Relaxed crystal structures

ErAgF4 (P4/mmm), relaxed in r2SCAN:
{"group": "P4/mmm", "cell": {"a": 3.768, "c": 5.865}, "sites": [["Ag", "1a", 0, 0, 0], ["Er", "1d", 0.5, 0.5, 0.5], ["F", "4i", 0, 0.5, 0.2882]]}

LiErF4 (I41/a), relaxed in r2SCAN:
{"group": "I4_1/a", "origin": 2, "cell": {"a": 5.121, "c": 10.573}, "sites": [["Li", "4a", 0, 0.25, 0.125], ["Er", "4b", 0, 0.25, 0.625], ["F", "16f", 0.2179, 0.4158, 0.456]]}

Cs3Er2F9 (R3m), relaxed in r2SCAN:
{"group": "R3m", "cell": {"a": 6.649, "c": 22.942}, "sites": [["Cs", "3a", 0, 0, 0.333], ["Cs", "3a", 0, 0, 0.5426], ["Cs", "3a", 0, 0, 0.7732], ["Er", "3a", 0, 0, 0.0816], ["Er", "3a", 0, 0, 0.9386], ["F", "9b", 0.8655, 0.1345, 0.0092], ["F", "9b", 0.1693, 0.8307, 0.1111], ["F", "9b", 0.1548, 0.8452, 0.8932]]}

ErZnF5 (Immm), relaxed in r2SCAN:
{"group": "Immm", "cell": {"a": 3.393, "b": 14.136, "c": 6.693}, "sites": [["Zn", "2a", 0, 0, 0], ["Zn", "2d", 0.5, 0, 0.5], ["Er", "4h", 0, 0.2557, 0.5], ["F", "4i", 0, 0, 0.3089], ["F", "4h", 0, 0.4134, 0.5], ["F", "4g", 0, 0.3555, 0], ["F", "8l", 0, 0.1929, 0.1914]]}

ErMgF5 (Immm), relaxed in r2SCAN:
{"group": "Immm", "cell": {"a": 3.362, "b": 14.059, "c": 6.678}, "sites": [["Mg", "2a", 0, 0, 0], ["Mg", "2d", 0.5, 0, 0.5], ["Er", "4h", 0, 0.2556, 0.5], ["F", "4i", 0, 0, 0.3084], ["F", "4h", 0, 0.4144, 0.5], ["F", "4g", 0, 0.3569, 0], ["F", "8l", 0, 0.1921, 0.1917]]}

ErMgF5 (P21/m), relaxed in r2SCAN:
{"group": "P2_1/m", "cell": {"a": 5.888, "b": 3.341, "c": 10.77, "beta": 106.34}, "sites": [["Er", "2e", 0.7925, 0.25, 0.0836], ["Mg", "2e", 0.936, 0.75, 0.3741], ["F", "2e", 0.0045, 0.75, 0.2059], ["F", "2e", 0.5422, 0.75, 0.0906], ["F", "2e", 0.8403, 0.75, 0.9533], ["F", "2e", 0.754, 0.25, 0.2886], ["F", "2e", 0.1344, 0.25, 0.4597]]}

ErZnF5 (Immm), relaxed in PBEsol:
{"group": "Immm", "cell": {"a": 3.378, "b": 14.14, "c": 6.682}, "sites": [["Zn", "2a", 0, 0, 0], ["Zn", "2d", 0.5, 0, 0.5], ["Er", "4h", 0, 0.2556, 0.5], ["F", "4i", 0, 0, 0.3093], ["F", "4h", 0, 0.4131, 0.5], ["F", "4g", 0, 0.355, 0], ["F", "8l", 0, 0.1932, 0.1911]]}

ErZnF5 (C2/c), relaxed in r2SCAN:
{"group": "C2/c", "cell": {"a": 8.891, "b": 6.618, "c": 7.425, "beta": 114.36}, "sites": [["Zn", "4a", 0, 0, 0], ["Er", "4e", 0, 0.5543, 0.25], ["F", "4e", 0, 0.8878, 0.25], ["F", "8f", -0.0111, 0.3154, 0.0363], ["F", "8f", 0.2408, 1.0288, 0.1264]]}

ErZnF5 (P21/m), relaxed in r2SCAN:
{"group": "P2_1/m", "cell": {"a": 4.932, "b": 6.232, "c": 6.187, "beta": 109.58}, "sites": [["Er", "2e", 0.2953, 0.25, 0.5296], ["Zn", "2a", 0, 0, 0], ["F", "2c", 0, 0, 0.5], ["F", "2e", 0.1822, 0.25, 0.8595], ["F", "2e", 0.9176, 0.25, 0.1597], ["F", "4f", 0.3788, 0.5043, 0.2801]]}
